Relaxed point defects in Ca3V2O8 (C2/m)

Each is one defect in a periodic cell, named by the atoms that it adds and removes. Nearby atoms may have rearranged, and its site needn't be the most stable one. Unless it was free, the lattice is the bulk crystal's, which may come from another functional.

O in place of one Ca atom (Ca17O49V12, charge -2), loosely relaxed in r2SCAN:
78
Lattice="-9.8164 0 -0.3476 1.8676 8.2462 6.2982 -1.8676 8.2462 -6.2982" pbc="T T T"
O -4.815 8.261 -6.092
V -8.34 8.25 -5.431
O -10.066 8.24 -5.279
O -7.807 6.789 -4.732
O -7.834 9.669 -4.636
O -5.199 5.681 -4.47
O -2.689 6.84 -4.486
O -2.681 9.678 -4.452
O -5.2 10.795 -4.484
Ca -10.388 6.354 -3.866
Ca -10.366 10.128 -3.855
Ca -4.338 8.252 -3.553
Ca -6.953 5.546 -2.884
Ca -6.942 10.968 -2.877
O -1.583 8.239 -2.304
O -6.504 8.259 -2.349
O -8.868 4.119 -2.185
O -8.846 12.412 -2.206
O -8.875 6.816 -2.061
O -4.149 12.419 -2.094
O -6.488 2.632 -2.019
O -4.121 4.011 -2.027
O -8.877 9.708 -2.017
O -6.473 13.906 -1.956
O -1.67 5.211 -1.838
O -4.159 6.796 -1.764
O -1.672 11.272 -1.838
O -4.14 9.65 -1.709
V -8.054 8.257 -1.597
V -8.137 2.748 -1.477
V -8.133 13.769 -1.452
V -3.332 5.367 -1.333
V -3.336 11.109 -1.345
O -1.648 8.211 -0.907
O -6.629 5.531 -0.573
O -6.63 11.011 -0.574
O -1.615 2.617 -0.439
O -1.639 13.83 -0.442
Ca -9.596 5.32 -0.299
Ca -9.601 11.232 -0.302
Ca -4.863 2.675 -0.164
Ca -5.19 8.199 -0.187
Ca -4.827 13.667 -0.141
O -7.754 8.23 0.065
O -8.297 2.957 0.207
O -8.338 13.509 0.221
O -3.434 5.133 0.334
O -3.468 11.442 0.311
V -1.716 8.248 0.836
V -6.563 5.473 1.122
V -6.578 10.991 1.121
V -1.722 2.758 1.242
V -1.724 13.743 1.242
O -0.969 9.666 1.413
O -0.93 6.871 1.469
O -5.717 4.08 1.609
O -3.306 8.243 1.56
O -8.197 5.694 1.696
O -5.718 6.865 1.725
O -5.739 9.582 1.686
O -8.214 10.769 1.686
O -5.734 12.367 1.659
O -1.019 4.242 1.778
O -1.016 12.273 1.808
Ca -7.824 8.231 2.304
Ca -3.028 10.893 2.449
Ca -3.04 5.635 2.47
Ca -4.98 8.259 3.545
Ca 0.014 5.34 3.637
Ca 0.021 11.154 3.648
O 0.315 8.215 4.156
O -1.987 9.682 4.201
O -2.004 6.773 4.255
O -7 6.986 4.313
O -7.014 9.538 4.277
V -1.279 8.233 4.813
O -4.034 8.356 5.575
Ca 1.553 8.28 6.23

O in place of one Ca atom (Ca17O49V12, charge -4), loosely relaxed in r2SCAN:
78
Lattice="-9.8164 0 -0.3476 1.8676 8.2462 6.2982 -1.8676 8.2462 -6.2982" pbc="T T T"
O -5.279 8.21 -6.055
V -8.344 8.241 -5.196
O -7.624 9.738 -4.68
O -7.644 6.745 -4.648
O -9.898 8.259 -4.462
O -2.871 6.818 -4.358
O -2.916 9.656 -4.361
Ca -9.851 5.668 -4.064
Ca -9.826 10.83 -4.077
Ca -4.774 8.224 -3.901
Ca -6.848 5.443 -2.865
Ca -6.84 11.027 -2.862
Ca -1.929 8.257 -2.735
O -9.002 4.222 -2.347
O -6.499 8.239 -2.298
O -9.001 12.265 -2.328
O -6.493 2.968 -2.111
O -6.49 13.483 -2.124
O -1.591 5.737 -1.955
O -8.889 6.817 -2.033
O -4.12 6.915 -1.979
O -4.128 9.59 -1.974
O -8.878 9.675 -2.041
O -1.591 10.743 -1.985
O -3.93 4.099 -1.916
O -3.909 12.409 -1.897
V -8.192 2.853 -1.643
V -8.059 8.244 -1.551
V -8.179 13.631 -1.642
V -3.222 5.575 -1.391
V -3.213 10.92 -1.391
O -6.517 10.856 -0.651
O -6.542 5.608 -0.648
O -1.947 8.248 -0.477
O -1.513 3.073 -0.411
O -1.471 13.389 -0.409
Ca -9.799 5.28 -0.347
Ca -4.894 2.829 -0.175
Ca -4.915 8.249 -0.178
Ca -4.914 13.706 -0.177
Ca -0.011 11.201 -0.003
O -8.348 3.106 0.056
O -7.867 8.245 0.126
O -8.304 13.407 0.059
O -3.311 5.613 0.296
O -3.261 10.873 0.298
V -6.603 5.571 1.042
V -6.59 10.916 1.037
V -1.758 8.242 1.199
V -1.636 2.853 1.291
V -1.622 13.633 1.29
O -5.877 12.394 1.545
O -5.912 4.082 1.557
O -8.228 5.749 1.624
O -5.691 6.904 1.622
O -5.693 9.578 1.631
O -8.219 10.755 1.61
O -0.942 6.806 1.68
O -0.923 9.664 1.691
O -3.327 3.004 1.77
O -3.318 13.52 1.765
O -3.317 8.248 1.946
O -0.813 4.218 1.979
O -0.811 12.262 1.987
Ca -7.881 8.237 2.384
Ca -2.972 5.451 2.507
Ca -2.968 11.039 2.515
Ca -5.04 8.254 3.553
Ca 0.016 5.661 3.721
Ca 0.031 10.816 3.711
O -6.906 6.822 4.004
O -6.934 9.663 4.012
O 0.087 8.23 4.109
O -2.184 6.752 4.301
O -2.171 9.744 4.324
V -1.468 8.241 4.844
O -4.526 8.206 5.703
O -7.936 8.246 5.948

O in place of one Ca atom (Ca17O49V12, charge -3, atomic moments summing to 0.8 μB), relaxed in r2SCAN:
78
Lattice="-9.8164 0 -0.3476 1.8676 8.2462 6.2982 -1.8676 8.2462 -6.2982" pbc="T T T"
O -5.192 8.195 -6.063
V -8.372 8.243 -5.199
O -7.629 6.777 -4.663
O -7.615 9.72 -4.709
O -9.901 8.263 -4.418
O -2.875 9.639 -4.352
O -2.829 6.812 -4.323
Ca -9.825 10.846 -4.059
Ca -9.849 5.654 -4.038
Ca -4.762 8.21 -3.889
Ca -6.838 5.455 -2.857
Ca -6.831 11.008 -2.855
Ca -1.924 8.252 -2.683
O -8.994 4.215 -2.32
O -6.499 8.241 -2.325
O -8.996 12.289 -2.299
O -6.503 2.928 -2.118
O -6.51 13.526 -2.12
O -3.919 4.082 -1.954
O -8.881 6.815 -2.03
O -4.124 6.908 -1.968
O -4.132 9.606 -1.982
O -8.861 9.69 -2.038
O -1.589 10.767 -1.954
O -1.591 5.711 -1.913
O -3.895 12.436 -1.929
V -8.196 2.829 -1.642
V -8.048 8.246 -1.569
V -8.187 13.662 -1.634
V -3.237 5.557 -1.391
V -3.225 10.941 -1.398
O -6.492 5.546 -0.639
O -6.469 10.915 -0.649
O -2.006 8.246 -0.451
O -1.516 3.016 -0.41
O -1.475 13.459 -0.407
Ca -9.801 5.278 -0.35
Ca -4.902 2.886 -0.18
Ca -4.918 8.26 -0.18
Ca -4.905 13.68 -0.171
Ca -0.013 11.198 -0.002
O -8.342 3.033 0.055
O -7.803 8.243 0.098
O -8.303 13.469 0.059
O -3.36 5.54 0.294
O -3.303 10.924 0.289
V -6.587 5.556 1.048
V -6.577 10.938 1.037
V -1.765 8.237 1.217
V -1.628 2.818 1.282
V -1.619 13.654 1.291
O -5.916 4.069 1.599
O -8.226 5.725 1.592
O -5.685 6.898 1.623
O -5.683 9.597 1.627
O -8.219 10.779 1.57
O -5.894 12.423 1.574
O -0.96 6.786 1.676
O -0.926 9.663 1.689
O -3.306 2.955 1.769
O -3.309 13.559 1.77
O -0.819 4.188 1.953
O -3.315 8.255 1.972
O -0.821 12.264 1.959
Ca -7.889 8.244 2.332
Ca -2.985 5.467 2.501
Ca -2.977 11.015 2.507
Ca -5.05 8.264 3.538
Ca 0.014 5.64 3.703
Ca 0.032 10.837 3.687
O -6.946 6.835 3.99
O -6.975 9.661 3.983
O 0.088 8.222 4.066
O -2.207 6.783 4.315
O -2.176 9.725 4.353
V -1.44 8.239 4.847
O -4.622 8.193 5.711
O 1.867 8.243 6.296

O in place of one V atom (Ca18O49V11, charge +1), loosely relaxed in r2SCAN:
78
Lattice="-9.8164 0 -0.3476 1.8676 8.2462 6.2982 -1.8676 8.2462 -6.2982" pbc="T T T"
O -4.815 8.218 -6.076
O -8.414 8.268 -5.191
O -8.01 9.65 -5.066
O -9.956 8.255 -4.966
O -5.107 5.893 -4.439
O -2.484 6.893 -4.447
O -2.645 9.613 -4.395
Ca -10.087 5.765 -4.126
Ca -9.84 10.843 -4.125
Ca -4.755 8.3 -3.812
Ca -6.703 5.569 -2.766
Ca -6.764 11.123 -2.83
O -6.591 8.066 -2.451
Ca -1.876 8.358 -2.537
O -9.293 12.592 -2.419
O -8.755 4.298 -2.334
O -9.173 7.027 -2.213
O -8.761 9.864 -2.178
O -4.237 4.195 -2.084
O -3.924 12.462 -2.087
O -6.616 13.455 -2.118
O -6.518 2.518 -1.975
O -1.637 5.223 -1.897
O -3.865 6.996 -1.907
O -4.121 9.6 -1.865
O -1.62 10.818 -1.933
V -8.149 8.315 -1.715
V -8.197 2.855 -1.593
V -8.264 13.713 -1.616
V -3.288 5.451 -1.397
V -3.264 11.019 -1.401
O -6.353 5.725 -0.554
O -6.456 10.919 -0.582
O -1.575 2.584 -0.414
Ca -9.771 5.447 -0.376
O -1.632 8.174 -0.39
O -1.725 13.8 -0.402
Ca -4.797 2.851 -0.182
Ca -5.181 8.133 -0.234
Ca -4.571 13.764 -0.198
O -6.224 16.05 -0.163
Ca -0.236 0.106 -0.082
O -8.465 3.171 0.047
O -7.871 8.288 -0.042
Ca -0.014 11.22 -0.032
O -8.51 13.307 0.011
O -3.43 5.231 0.28
O -3.302 11.249 0.271
V -6.524 5.517 1.12
V -6.538 10.978 1.082
V -1.647 2.727 1.264
V -1.647 8.28 1.283
V -1.631 13.839 1.291
O -8.181 5.803 1.536
O -6.049 13.644 1.53
O -5.949 3.941 1.587
O -8.157 11.033 1.602
O -5.826 9.553 1.679
O -5.409 12.327 1.694
O -3.304 2.555 1.797
O -0.944 4.203 1.765
O -5.635 6.819 1.815
O -0.965 6.801 1.841
O -0.794 9.706 1.752
O -3.269 8.41 1.905
O -1.014 12.342 1.855
Ca -7.837 8.199 2.268
Ca -3.044 5.646 2.485
Ca -2.988 10.882 2.489
Ca 0.077 5.461 3.6
Ca 0.047 11.054 3.639
Ca -4.877 8.339 3.774
O 0.263 8.059 4.166
O -7.191 9.708 4.175
O -2.358 6.985 4.343
O -6.868 7.095 4.336
O -1.975 9.777 4.373
V -1.314 8.261 4.848
